Relaxed surfaces of Ti3Ca4O10 (Pbca)

Miller indices refer to the conventional cell with roughly a = 5.4 Å, b = 5.4 Å, c = 27.0 Å. A slab's termination, or an adsorbate's site, needn't be the most stable one. Unless it was free, the lattice is the bulk crystal's, which may come from another functional.

A (001) slab with OH added as an adsorbate (Ca16HO41Ti12, net moment 1 μB), relaxed in r2SCAN with the first 58 atoms held:
70
Lattice="5.392 0 0 0 5.4535 0 0 0 39.9922" pbc="T T F"
O 3.057 0.139 6.284
O 5.031 2.866 6.284
Ca 2.791 2.45 6.498
Ca 5.297 5.177 6.498
O 1.097 1.121 7.889
O 1.599 3.847 7.889
Ti 0.001 2.661 8.133
Ti 2.695 5.388 8.133
O 3.795 1.637 8.453
O 4.293 4.364 8.453
Ca 5.362 0.231 10.133
O 0.399 2.622 10.089
Ca 2.726 2.958 10.133
O 2.297 5.349 10.089
O 3.823 1.572 11.699
O 4.265 4.299 11.699
Ti 2.687 0.038 11.988
Ti 0.009 2.764 11.988
O 1.128 1.129 12.284
O 1.568 3.856 12.284
O 3.09 0.09 13.897
Ca 2.672 2.528 13.88
O 4.999 2.816 13.897
Ca 0.024 5.255 13.88
O 1.136 1.134 15.529
O 1.56 3.861 15.529
Ti 2.692 0.05 15.834
Ti 0.004 2.777 15.834
O 3.83 1.568 16.077
O 4.258 4.295 16.077
Ca 0.039 0.224 17.534
Ca 2.657 2.951 17.534
O 0.347 2.621 17.729
O 2.349 5.347 17.729
O 3.043 2.621 19.763
O 5.045 5.347 19.763
Ca 2.735 0.224 19.958
Ca 5.353 2.951 19.958
O 1.134 1.568 21.415
O 1.562 4.295 21.415
Ti 5.388 0.05 21.658
Ti 2.7 2.777 21.658
O 3.832 1.134 21.963
O 4.256 3.861 21.963
O 0.394 0.09 23.595
Ca 5.368 2.528 23.612
O 2.302 2.816 23.595
Ca 2.72 5.255 23.612
O 3.824 1.129 25.208
O 4.264 3.856 25.208
Ti 5.383 0.038 25.504
Ti 2.705 2.764 25.504
O 1.127 1.572 25.793
O 1.569 4.299 25.793
Ca 2.666 0.231 27.359
O 3.095 2.622 27.403
Ca 0.03 2.958 27.359
O 4.993 5.349 27.403
O 1.123 1.628 29.012
O 1.603 4.334 29.028
Ti 2.658 2.697 29.274
Ti 5.39 5.387 29.402
O 3.797 1.173 29.613
O 4.271 3.862 29.642
Ca 5.289 2.388 31.147
Ca 2.674 5.308 31.13
O 0.414 0.129 31.169
O 2.184 2.976 31.239
O 3.538 1.591 32.515
H 3.02 2.044 33.184
